Relaxed crystal structures

Li2MgGeO4 (C2221), relaxed in r2SCAN:
{"group": "C222_1", "cell": {"a": 7.462, "b": 7.626, "c": 6.352}, "sites": [["Li", "4a", 0.8168, 0, 0], ["Li", "4b", 0, 0.3133, 0.25], ["Mg", "4b", 0, 0.6754, 0.25], ["Ge", "4a", 0.1721, 0, 0], ["O", "8c", 0.3072, 0.9991, 0.7735], ["O", "8c", 0.5229, 0.321, 1.0023]]}
